Relaxed structures from a DFT study of As on N's site at the threading edge (a-type) dislocation in GaN (P63mc)

They can include metastable forms and reference structures, such as a clean host or a free molecule. Learned potentials proposed many of the starting structures, and made any amorphous part.

The defect in the perfect supercell (AsGa336N335, charge -2), relaxed in r2SCAN:
672
Lattice="17.5099 -19.2996 0 20.6935 19.2996 0 0 0 10.3674" pbc="T T T"
Ga 17.509 -17.749 0.091
Ga 15.669 -14.56 0.09
Ga 19.351 -14.559 0.091
N 22.315 -14.697 1.947
N 11.129 -11.94 1.95
N 14.305 -11.925 1.947
N 17.51 -11.938 1.941
N 20.715 -11.924 1.947
N 23.891 -11.939 1.95
N 9.543 -9.186 1.949
N 12.722 -9.177 1.95
N 15.914 -9.183 1.95
N 19.105 -9.183 1.95
N 22.297 -9.176 1.95
N 25.477 -9.184 1.949
N 7.956 -6.432 1.949
N 11.137 -6.427 1.949
N 14.324 -6.428 1.949
N 17.51 -6.429 1.949
N 20.696 -6.428 1.949
N 23.883 -6.426 1.949
N 27.064 -6.43 1.949
N 30.245 -6.435 1.949
N 6.367 -3.679 1.949
N 9.549 -3.674 1.949
N 12.734 -3.674 1.949
N 15.918 -3.674 1.949
N 19.102 -3.674 1.949
N 22.287 -3.673 1.949
N 25.471 -3.673 1.949
N 28.653 -3.676 1.949
N 31.834 -3.68 1.949
N 1.6 -0.948 1.947
N 4.778 -0.925 1.95
N 7.961 -0.919 1.949
N 11.144 -0.918 1.949
N 14.327 -0.918 1.949
N 17.51 -0.918 1.949
N 20.693 -0.918 1.949
N 23.877 -0.918 1.949
N 27.06 -0.919 1.949
N 30.242 -0.921 1.949
N 33.424 -0.926 1.95
N 36.602 -0.949 1.947
N 3.19 1.835 1.941
N 6.374 1.839 1.95
N 9.556 1.838 1.949
N 12.738 1.838 1.949
N 15.919 1.837 1.949
N 19.102 1.837 1.948
N 22.284 1.837 1.949
N 25.466 1.838 1.949
N 28.647 1.838 1.949
N 31.829 1.838 1.95
N 35.012 1.834 1.941
N 7.976 4.599 1.95
N 11.152 4.596 1.949
N 14.331 4.594 1.949
N 17.511 4.593 1.948
N 20.692 4.593 1.948
N 23.872 4.594 1.949
N 27.051 4.595 1.949
N 30.227 4.598 1.95
N 33.398 4.602 1.947
N 15.92 7.349 1.949
N 19.101 7.348 1.949
N 22.282 7.349 1.949
N 9.56 7.356 1.949
N 12.739 7.351 1.949
N 25.463 7.351 1.949
N 28.643 7.354 1.949
N 11.147 10.111 1.949
N 14.327 10.105 1.949
N 17.509 10.103 1.949
N 20.692 10.103 1.949
N 23.874 10.104 1.949
N 27.056 10.107 1.949
N 15.916 12.857 1.949
N 19.1 12.856 1.949
N 22.284 12.856 1.949
N 25.469 12.859 1.949
N 17.505 15.606 1.95
N 20.693 15.607 1.95
N 23.881 15.607 1.95
N 17.509 -17.527 2.019
N 15.861 -14.671 2.019
N 19.158 -14.671 2.019
Ga 17.51 -15.623 2.532
Ga 14.281 -15.635 2.6
Ga 20.738 -15.634 2.6
Ga 12.721 -12.859 2.588
Ga 22.299 -12.858 2.588
Ga 15.905 -12.821 2.6
Ga 19.114 -12.821 2.6
Ga 11.134 -10.102 2.589
Ga 14.315 -10.09 2.591
Ga 17.51 -10.098 2.586
Ga 20.705 -10.089 2.591
Ga 23.886 -10.101 2.589
Ga 27.066 -10.106 2.588
Ga 28.654 -7.352 2.588
Ga 9.547 -7.349 2.588
Ga 12.729 -7.341 2.589
Ga 15.917 -7.345 2.588
Ga 19.103 -7.345 2.588
Ga 22.291 -7.341 2.589
Ga 25.473 -7.347 2.588
Ga 4.78 -4.605 2.589
Ga 7.959 -4.595 2.588
Ga 11.141 -4.59 2.588
Ga 14.326 -4.591 2.588
Ga 17.51 -4.591 2.588
Ga 20.694 -4.591 2.588
Ga 23.879 -4.589 2.588
Ga 27.061 -4.593 2.588
Ga 30.243 -4.597 2.588
Ga 3.193 -1.857 2.591
Ga 35.009 -1.857 2.591
Ga 6.371 -1.841 2.588
Ga 9.552 -1.837 2.588
Ga 12.736 -1.836 2.588
Ga 15.919 -1.836 2.588
Ga 19.102 -1.836 2.588
Ga 22.285 -1.836 2.588
Ga 25.468 -1.836 2.588
Ga 28.65 -1.839 2.588
Ga 31.831 -1.842 2.588
Ga 1.623 0.886 2.6
Ga 4.783 0.915 2.586
Ga 7.965 0.918 2.588
Ga 11.146 0.919 2.588
Ga 14.328 0.919 2.588
Ga 17.51 0.919 2.588
Ga 20.693 0.919 2.588
Ga 23.875 0.919 2.588
Ga 27.057 0.919 2.588
Ga 30.238 0.917 2.588
Ga 33.419 0.914 2.586
Ga 36.579 0.886 2.6
Ga 6.389 3.677 2.591
Ga 9.563 3.676 2.589
Ga 12.741 3.675 2.588
Ga 15.92 3.675 2.588
Ga 19.101 3.674 2.588
Ga 22.282 3.674 2.588
Ga 25.462 3.675 2.588
Ga 28.64 3.675 2.589
Ga 31.814 3.676 2.591
Ga 7.97 6.437 2.589
Ga 11.149 6.433 2.588
Ga 14.329 6.431 2.588
Ga 17.51 6.43 2.588
Ga 20.692 6.43 2.588
Ga 23.873 6.431 2.588
Ga 27.054 6.433 2.588
Ga 30.234 6.436 2.589
Ga 12.736 9.188 2.588
Ga 15.918 9.186 2.588
Ga 19.101 9.185 2.588
Ga 22.283 9.186 2.588
Ga 25.466 9.187 2.588
Ga 28.648 9.191 2.588
Ga 14.324 11.942 2.588
Ga 17.508 11.94 2.588
Ga 20.692 11.94 2.588
Ga 23.877 11.941 2.588
Ga 27.06 11.944 2.588
Ga 15.912 14.694 2.589
Ga 19.099 14.693 2.589
Ga 22.286 14.693 2.589
Ga 20.693 17.446 2.588
N 14.29 -15.637 4.537
N 17.51 -15.623 4.51
N 20.729 -15.637 4.537
N 12.727 -12.862 4.541
N 22.292 -12.861 4.541
N 15.912 -12.828 4.537
N 19.107 -12.828 4.537
N 11.137 -10.105 4.541
N 14.319 -10.095 4.543
N 17.51 -10.099 4.541
N 20.701 -10.095 4.543
N 23.883 -10.104 4.541
N 27.064 -10.107 4.541
N 28.653 -7.352 4.541
N 9.549 -7.35 4.541
N 12.731 -7.343 4.541
N 15.917 -7.345 4.541
N 19.103 -7.345 4.541
N 22.289 -7.343 4.541
N 25.471 -7.348 4.541
N 4.779 -4.602 4.541
N 7.96 -4.595 4.541
N 11.142 -4.591 4.541
N 14.326 -4.591 4.541
N 17.51 -4.591 4.541
N 20.694 -4.591 4.541
N 23.879 -4.59 4.541
N 27.061 -4.594 4.541
N 30.242 -4.597 4.541
N 3.191 -1.851 4.543
N 35.011 -1.852 4.543
N 6.371 -1.841 4.541
N 9.553 -1.837 4.541
N 12.736 -1.836 4.541
N 15.919 -1.836 4.54
N 19.102 -1.836 4.54
N 22.285 -1.836 4.54
N 25.468 -1.836 4.541
N 28.65 -1.839 4.541
N 31.831 -1.842 4.541
N 1.621 0.896 4.537
N 4.783 0.915 4.541
N 7.965 0.918 4.541
N 11.146 0.919 4.541
N 14.328 0.919 4.54
N 17.51 0.919 4.54
N 20.693 0.919 4.54
N 23.875 0.919 4.54
N 27.057 0.919 4.541
N 30.238 0.917 4.541
N 33.42 0.914 4.541
N 36.581 0.895 4.537
N 6.383 3.676 4.543
N 9.56 3.676 4.541
N 12.739 3.675 4.541
N 15.92 3.675 4.54
N 19.101 3.674 4.54
N 22.282 3.675 4.54
N 25.463 3.675 4.541
N 28.643 3.675 4.541
N 31.82 3.675 4.543
N 7.966 6.436 4.541
N 11.147 6.433 4.541
N 14.328 6.431 4.54
N 17.51 6.431 4.54
N 20.692 6.431 4.54
N 23.874 6.431 4.541
N 27.056 6.432 4.541
N 30.237 6.435 4.541
N 12.735 9.189 4.541
N 15.918 9.187 4.541
N 19.101 9.186 4.541
N 22.284 9.187 4.541
N 25.467 9.188 4.541
N 28.649 9.191 4.541
N 14.324 11.943 4.541
N 17.508 11.942 4.541
N 20.692 11.941 4.541
N 23.877 11.943 4.541
N 27.061 11.944 4.541
N 15.913 14.696 4.541
N 19.1 14.696 4.541
N 22.286 14.697 4.541
N 20.693 17.453 4.541
Ga 17.509 -17.5 5.095
Ga 15.884 -14.684 5.095
Ga 19.135 -14.684 5.095
Ga 22.305 -14.699 5.184
Ga 11.134 -11.943 5.18
Ga 14.313 -11.932 5.184
Ga 17.51 -11.934 5.191
Ga 20.707 -11.931 5.184
Ga 23.886 -11.942 5.179
Ga 9.545 -9.187 5.18
Ga 12.726 -9.18 5.18
Ga 15.916 -9.183 5.18
Ga 19.104 -9.182 5.18
Ga 22.294 -9.18 5.18
Ga 25.475 -9.186 5.18
Ga 7.957 -6.433 5.18
Ga 11.139 -6.428 5.18
Ga 14.325 -6.428 5.18
Ga 17.51 -6.428 5.18
Ga 20.695 -6.428 5.18
Ga 23.881 -6.427 5.18
Ga 27.063 -6.431 5.18
Ga 30.245 -6.435 5.18
Ga 6.368 -3.678 5.18
Ga 9.55 -3.674 5.18
Ga 12.734 -3.673 5.18
Ga 15.918 -3.673 5.18
Ga 19.102 -3.674 5.18
Ga 22.286 -3.673 5.18
Ga 25.47 -3.673 5.18
Ga 28.652 -3.676 5.18
Ga 31.834 -3.68 5.18
Ga 1.597 -0.938 5.184
Ga 4.779 -0.923 5.18
Ga 7.961 -0.919 5.18
Ga 11.144 -0.918 5.18
Ga 14.327 -0.918 5.18
Ga 17.51 -0.918 5.179
Ga 20.693 -0.918 5.179
Ga 23.876 -0.918 5.18
Ga 27.059 -0.919 5.18
Ga 30.241 -0.921 5.18
Ga 33.423 -0.924 5.18
Ga 36.605 -0.938 5.184
Ga 3.194 1.833 5.191
Ga 6.373 1.837 5.18
Ga 9.555 1.838 5.18
Ga 12.737 1.838 5.18
Ga 15.919 1.837 5.179
Ga 19.101 1.837 5.179
Ga 22.284 1.837 5.179
Ga 25.466 1.837 5.18
Ga 28.648 1.837 5.18
Ga 31.829 1.836 5.18
Ga 35.009 1.832 5.191
Ga 7.972 4.598 5.18
Ga 11.15 4.596 5.18
Ga 14.33 4.594 5.18
Ga 17.511 4.593 5.18
Ga 20.692 4.593 5.18
Ga 23.873 4.594 5.18
Ga 27.053 4.595 5.18
Ga 30.231 4.597 5.18
Ga 33.408 4.599 5.184
Ga 15.919 7.35 5.18
Ga 19.101 7.349 5.18
Ga 22.283 7.349 5.18
Ga 9.557 7.355 5.18
Ga 12.738 7.351 5.18
Ga 25.465 7.351 5.18
Ga 28.646 7.353 5.18
Ga 11.146 10.11 5.18
Ga 14.327 10.106 5.18
Ga 17.509 10.104 5.18
Ga 20.692 10.104 5.18
Ga 23.875 10.105 5.18
Ga 27.058 10.107 5.18
Ga 15.916 12.859 5.18
Ga 19.1 12.859 5.18
Ga 22.284 12.859 5.18
Ga 25.469 12.86 5.18
Ga 17.505 15.611 5.18
Ga 20.693 15.613 5.18
Ga 23.88 15.612 5.18
N 17.509 -17.52 7.031
N 15.866 -14.674 7.031
N 19.153 -14.674 7.031
N 22.304 -14.697 7.134
N 11.13 -11.941 7.132
N 14.311 -11.933 7.134
N 17.51 -11.948 7.145
N 20.708 -11.933 7.134
N 23.889 -11.94 7.132
N 9.544 -9.186 7.133
N 12.725 -9.18 7.132
N 15.917 -9.186 7.133
N 19.103 -9.186 7.133
N 22.295 -9.18 7.132
N 25.476 -9.185 7.132
N 7.956 -6.432 7.133
N 11.137 -6.428 7.132
N 14.325 -6.429 7.133
N 17.51 -6.429 7.133
N 20.695 -6.429 7.133
N 23.882 -6.427 7.132
N 27.064 -6.43 7.132
N 30.246 -6.434 7.132
N 6.367 -3.678 7.133
N 9.549 -3.674 7.132
N 12.734 -3.674 7.133
N 15.918 -3.674 7.132
N 19.102 -3.674 7.132
N 22.286 -3.674 7.132
N 25.471 -3.673 7.132
N 28.653 -3.676 7.132
N 31.835 -3.679 7.133
N 1.595 -0.938 7.134
N 4.777 -0.921 7.133
N 7.96 -0.919 7.133
N 11.144 -0.918 7.133
N 14.327 -0.919 7.132
N 17.51 -0.919 7.132
N 20.693 -0.919 7.132
N 23.877 -0.919 7.132
N 27.06 -0.919 7.132
N 30.242 -0.92 7.132
N 33.425 -0.922 7.133
N 36.607 -0.939 7.134
N 3.182 1.84 7.145
N 6.37 1.838 7.133
N 9.554 1.838 7.133
N 12.737 1.838 7.132
N 15.919 1.837 7.132
N 19.101 1.837 7.132
N 22.284 1.837 7.132
N 25.466 1.837 7.132
N 28.649 1.838 7.133
N 31.833 1.837 7.133
N 35.021 1.839 7.145
N 7.973 4.599 7.132
N 11.151 4.596 7.132
N 14.33 4.594 7.132
N 17.511 4.593 7.132
N 20.692 4.593 7.132
N 23.873 4.594 7.132
N 27.052 4.595 7.132
N 30.231 4.598 7.132
N 33.409 4.601 7.134
N 15.92 7.349 7.132
N 19.101 7.348 7.132
N 22.283 7.349 7.132
N 9.559 7.355 7.132
N 12.739 7.351 7.132
N 25.464 7.35 7.132
N 28.644 7.354 7.132
N 11.147 10.111 7.132
N 14.327 10.106 7.132
N 17.509 10.104 7.132
N 20.692 10.103 7.132
N 23.875 10.104 7.132
N 27.056 10.107 7.132
N 15.916 12.858 7.132
N 19.1 12.857 7.132
N 22.285 12.857 7.132
N 25.468 12.86 7.132
N 17.506 15.61 7.132
N 20.693 15.609 7.132
N 23.879 15.611 7.132
Ga 17.51 -15.623 7.432
Ga 14.319 -15.611 7.762
Ga 20.7 -15.611 7.762
Ga 12.721 -12.859 7.771
Ga 15.904 -12.866 7.762
Ga 19.116 -12.865 7.762
Ga 22.298 -12.858 7.771
Ga 11.135 -10.103 7.771
Ga 14.318 -10.095 7.769
Ga 17.51 -10.105 7.776
Ga 20.702 -10.095 7.769
Ga 23.885 -10.102 7.771
Ga 27.066 -10.107 7.771
Ga 28.654 -7.352 7.771
Ga 9.547 -7.349 7.771
Ga 12.73 -7.343 7.771
Ga 15.918 -7.347 7.772
Ga 19.102 -7.347 7.772
Ga 22.29 -7.343 7.771
Ga 25.473 -7.347 7.771
Ga 4.779 -4.603 7.771
Ga 7.959 -4.595 7.772
Ga 11.141 -4.591 7.771
Ga 14.326 -4.592 7.772
Ga 17.51 -4.592 7.771
Ga 20.694 -4.591 7.771
Ga 23.879 -4.59 7.771
Ga 27.061 -4.593 7.771
Ga 30.243 -4.597 7.771
Ga 3.19 -1.852 7.769
Ga 35.012 -1.852 7.769
Ga 6.369 -1.839 7.772
Ga 9.552 -1.837 7.771
Ga 12.735 -1.837 7.771
Ga 15.919 -1.837 7.771
Ga 19.102 -1.837 7.771
Ga 22.285 -1.836 7.771
Ga 25.468 -1.836 7.771
Ga 28.651 -1.838 7.771
Ga 31.833 -1.841 7.772
Ga 1.584 0.907 7.762
Ga 4.778 0.918 7.776
Ga 7.963 0.919 7.772
Ga 11.146 0.919 7.772
Ga 14.328 0.919 7.771
Ga 17.51 0.919 7.771
Ga 20.693 0.919 7.771
Ga 23.875 0.919 7.771
Ga 27.057 0.919 7.771
Ga 30.24 0.917 7.772
Ga 33.425 0.917 7.776
Ga 36.618 0.907 7.762
Ga 6.383 3.677 7.769
Ga 9.561 3.676 7.771
Ga 12.74 3.675 7.771
Ga 15.92 3.675 7.771
Ga 19.101 3.674 7.771
Ga 22.282 3.674 7.771
Ga 25.463 3.675 7.771
Ga 28.642 3.676 7.771
Ga 31.82 3.676 7.769
Ga 7.969 6.436 7.771
Ga 11.149 6.433 7.771
Ga 14.329 6.431 7.771
Ga 17.51 6.43 7.771
Ga 20.692 6.43 7.771
Ga 23.873 6.431 7.771
Ga 27.054 6.432 7.771
Ga 30.235 6.435 7.771
Ga 12.736 9.189 7.771
Ga 15.918 9.186 7.771
Ga 19.101 9.185 7.771
Ga 22.283 9.186 7.771
Ga 25.466 9.188 7.771
Ga 28.648 9.191 7.771
Ga 14.325 11.943 7.771
Ga 17.508 11.94 7.771
Ga 20.692 11.94 7.771
Ga 23.877 11.941 7.771
Ga 27.06 11.944 7.771
Ga 15.913 14.695 7.771
Ga 19.099 14.694 7.771
Ga 22.286 14.694 7.771
Ga 20.693 17.447 7.771
N 14.222 -15.614 9.721
As 17.51 -15.623 9.697
N 20.798 -15.614 9.721
N 12.708 -12.851 9.726
N 15.858 -12.78 9.721
N 19.162 -12.779 9.721
N 22.312 -12.85 9.726
N 11.132 -10.098 9.725
N 14.305 -10.061 9.72
N 17.51 -10.096 9.727
N 20.715 -10.061 9.72
N 23.888 -10.097 9.724
N 27.067 -10.106 9.724
N 28.653 -7.352 9.724
N 9.547 -7.347 9.724
N 12.726 -7.332 9.723
N 15.917 -7.341 9.725
N 19.103 -7.341 9.725
N 22.294 -7.331 9.723
N 25.473 -7.345 9.724
N 4.786 -4.612 9.723
N 7.961 -4.595 9.724
N 11.141 -4.587 9.724
N 14.326 -4.589 9.724
N 17.51 -4.589 9.724
N 20.694 -4.588 9.724
N 23.88 -4.586 9.724
N 27.061 -4.593 9.724
N 30.241 -4.598 9.724
N 3.213 -1.88 9.72
N 34.989 -1.881 9.72
N 6.375 -1.842 9.725
N 9.554 -1.837 9.724
N 12.736 -1.836 9.724
N 15.919 -1.835 9.724
N 19.102 -1.835 9.724
N 22.285 -1.835 9.724
N 25.468 -1.835 9.724
N 28.648 -1.839 9.724
N 31.828 -1.844 9.725
N 1.636 0.825 9.721
N 36.567 0.824 9.721
N 4.786 0.914 9.727
N 7.968 0.916 9.725
N 11.148 0.918 9.724
N 14.329 0.919 9.724
N 17.511 0.919 9.724
N 20.692 0.919 9.724
N 23.874 0.919 9.724
N 27.055 0.918 9.724
N 30.235 0.915 9.725
N 33.417 0.913 9.727
N 6.419 3.672 9.72
N 9.573 3.674 9.723
N 12.744 3.675 9.724
N 15.921 3.674 9.724
N 19.101 3.674 9.724
N 22.281 3.674 9.724
N 25.459 3.674 9.724
N 28.631 3.674 9.723
N 31.784 3.671 9.72
N 7.975 6.437 9.724
N 11.151 6.433 9.724
N 14.329 6.431 9.724
N 17.51 6.43 9.724
N 20.692 6.43 9.724
N 23.873 6.431 9.724
N 27.052 6.432 9.724
N 30.229 6.436 9.724
N 12.736 9.188 9.724
N 15.918 9.186 9.724
N 19.1 9.185 9.724
N 22.283 9.185 9.724
N 25.466 9.187 9.724
N 28.647 9.191 9.724
N 14.322 11.94 9.724
N 17.506 11.938 9.724
N 20.692 11.938 9.724
N 23.878 11.939 9.724
N 27.062 11.942 9.724
N 15.906 14.686 9.723
N 19.096 14.688 9.724
N 22.289 14.688 9.725
N 20.693 17.43 9.726
Ga 22.366 -14.693 10.362
Ga 11.119 -11.934 10.364
Ga 14.276 -11.882 10.361
Ga 17.51 -11.941 10.355
Ga 20.743 -11.881 10.361
Ga 23.901 -11.933 10.364
Ga 9.541 -9.184 10.364
Ga 12.715 -9.163 10.364
Ga 15.915 -9.178 10.363
Ga 19.104 -9.177 10.363
Ga 22.305 -9.162 10.364
Ga 25.479 -9.182 10.364
Ga 7.956 -6.432 10.363
Ga 11.135 -6.422 10.364
Ga 14.324 -6.425 10.363
Ga 17.51 -6.425 10.363
Ga 20.696 -6.425 10.363
Ga 23.885 -6.421 10.364
Ga 27.064 -6.43 10.363
Ga 30.244 -6.435 10.363
Ga 6.369 -3.68 10.363
Ga 9.55 -3.673 10.363
Ga 12.734 -3.672 10.363
Ga 15.918 -3.672 10.363
Ga 19.102 -3.672 10.363
Ga 22.286 -3.672 10.363
Ga 25.471 -3.671 10.363
Ga 28.652 -3.676 10.363
Ga 31.832 -3.682 10.363
Ga 1.622 -0.994 10.362
Ga 36.58 -0.995 10.362
Ga 4.783 -0.926 10.363
Ga 7.963 -0.92 10.363
Ga 11.145 -0.918 10.363
Ga 14.328 -0.918 10.363
Ga 17.51 -0.918 10.363
Ga 20.693 -0.918 10.363
Ga 23.876 -0.918 10.363
Ga 27.058 -0.919 10.363
Ga 30.239 -0.922 10.363
Ga 33.419 -0.927 10.363
Ga 3.187 1.836 10.355
Ga 6.378 1.836 10.363
Ga 9.558 1.837 10.363
Ga 12.739 1.838 10.363
Ga 15.92 1.837 10.363
Ga 19.101 1.837 10.363
Ga 22.283 1.837 10.363
Ga 25.464 1.837 10.363
Ga 28.645 1.837 10.363
Ga 31.825 1.834 10.363
Ga 35.015 1.836 10.355
Ga 7.992 4.599 10.364
Ga 11.157 4.596 10.364
Ga 14.332 4.594 10.363
Ga 17.511 4.593 10.363
Ga 20.691 4.593 10.363
Ga 23.87 4.593 10.363
Ga 27.046 4.595 10.364
Ga 30.211 4.598 10.364
Ga 33.346 4.606 10.362
Ga 15.92 7.349 10.363
Ga 19.101 7.348 10.363
Ga 22.282 7.348 10.363
Ga 9.563 7.357 10.364
Ga 12.74 7.351 10.363
Ga 25.462 7.35 10.364
Ga 28.64 7.355 10.364
Ga 11.148 10.111 10.363
Ga 14.326 10.104 10.363
Ga 17.509 10.102 10.363
Ga 20.692 10.102 10.363
Ga 23.875 10.103 10.364
Ga 27.056 10.107 10.364
Ga 15.913 12.853 10.364
Ga 19.099 12.852 10.364
Ga 22.285 12.853 10.364
Ga 25.471 12.854 10.364
Ga 17.496 15.592 10.364
Ga 20.692 15.596 10.364
Ga 23.889 15.593 10.365
